Relaxed structures from a DFT study of the aqueous oxidation of the Si-Si bond of Si(SiH3)2F-SiH3 (a cluster model of silicon) by peracetic acid; 3 further explicit waters, multistep oxidation

They can include metastable forms and fragments. Learned potentials proposed many of the starting structures.

The reactants' complex (2 C, 1 F, 19 H, 6 O and 4 Si atoms, singlet), relaxed in B3LYP-D4 in a continuum of water:
32
pbc="F F F"
F -2.829 1.452 -2.812
Si -1.796 0.788 -1.682
Si -0.818 -1.032 -2.822
Si -3.193 0.196 0.118
Si -0.258 2.503 -1.184
O -0.062 -0.193 0.284
O -0.107 -1.618 0.359
C 1.117 -2.195 0.298
C 0.982 -3.685 0.244
O 2.155 -1.569 0.266
O -0.152 0.551 2.729
O 1.978 2.201 2.711
O 3.09 1.065 0.486
H -1.511 -2.31 -2.514
H 0.62 -1.175 -2.486
H -0.937 -0.779 -4.284
H -4.61 0.453 -0.259
H -2.879 1.001 1.326
H -3.057 -1.244 0.455
H -0.169 2.732 0.28
H 1.099 2.173 -1.695
H -0.704 3.767 -1.832
H -0.116 0.092 1.271
H 1.8 -4.14 0.818
H 1.081 -3.99 -0.811
H 0.007 -4.021 0.62
H 0.589 1.214 2.795
H -0.969 1.054 2.878
H 2.401 1.852 1.885
H 1.726 3.113 2.499
H 2.653 0.193 0.379
H 2.867 1.554 -0.321

The products' complex (2 C, 1 F, 19 H, 6 O and 4 Si atoms, singlet), relaxed in B3LYP-D4 in a continuum of water:
32
pbc="F F F"
F 1.939 -3.055 0.111
Si 0.781 -1.943 0.505
Si -1.239 -3.152 0.518
Si 1.615 -1.062 2.522
Si 0.604 -0.677 -2.352
O 0.838 -0.859 -0.726
O 0.368 1.976 1.042
C 1.083 2.191 0.063
C 2.582 2.178 0.113
O 0.592 2.436 -1.136
O -1.98 2.626 -1.403
O -1.419 -0.127 1.13
O -3.186 0.251 -0.89
H -0.979 -4.603 0.303
H -2.12 -2.674 -0.579
H -1.942 -2.998 1.816
H 2.049 -2.222 3.349
H 0.613 -0.29 3.294
H 2.802 -0.211 2.257
H 0.536 -2.018 -2.986
H -0.663 0.042 -2.6
H 1.745 0.08 -2.912
H -0.871 0.688 1.103
H 2.933 2.196 1.151
H 2.994 3.024 -0.454
H 2.932 1.25 -0.369
H -2.375 3.252 -0.776
H -0.427 2.471 -1.153
H -1.779 -0.164 2.029
H -2.984 -0.4 -1.579
H -2.459 1.768 -1.252
H -2.583 0.022 -0.138

An intermediate (2 C, 1 F, 19 H, 6 O and 4 Si atoms, singlet), relaxed in B3LYP-D4 in a continuum of water:
32
pbc="F F F"
F 1.185 -3.343 -1.177
Si 0.664 -1.788 -0.499
Si 0.122 -2.849 1.531
Si 2.819 -0.906 -0.848
Si -0.987 -1.443 -2.156
O 0.006 -0.06 0.147
O 0.807 0.364 1.273
C 1.08 1.673 1.275
C 1.963 2.037 2.43
O 0.673 2.458 0.435
O -0.927 2.462 -1.756
O -2.46 0.392 1.045
O -3.177 1.813 -0.874
H 1.351 -3.327 2.229
H -0.708 -4.061 1.273
H -0.629 -1.997 2.493
H 3.314 -1.292 -2.201
H 3.796 -1.465 0.13
H 2.906 0.577 -0.758
H -2.337 -1.167 -1.595
H -0.642 -0.285 -3.031
H -1.11 -2.634 -3.041
H -1.538 0.143 0.75
H 2.06 1.214 3.149
H 1.555 2.932 2.921
H 2.957 2.288 2.027
H -0.317 2.338 -0.986
H -0.632 1.825 -2.427
H -2.947 -0.444 1.126
H -2.947 1.178 -0.054
H -3.656 1.282 -1.535
H -2.245 2.086 -1.295
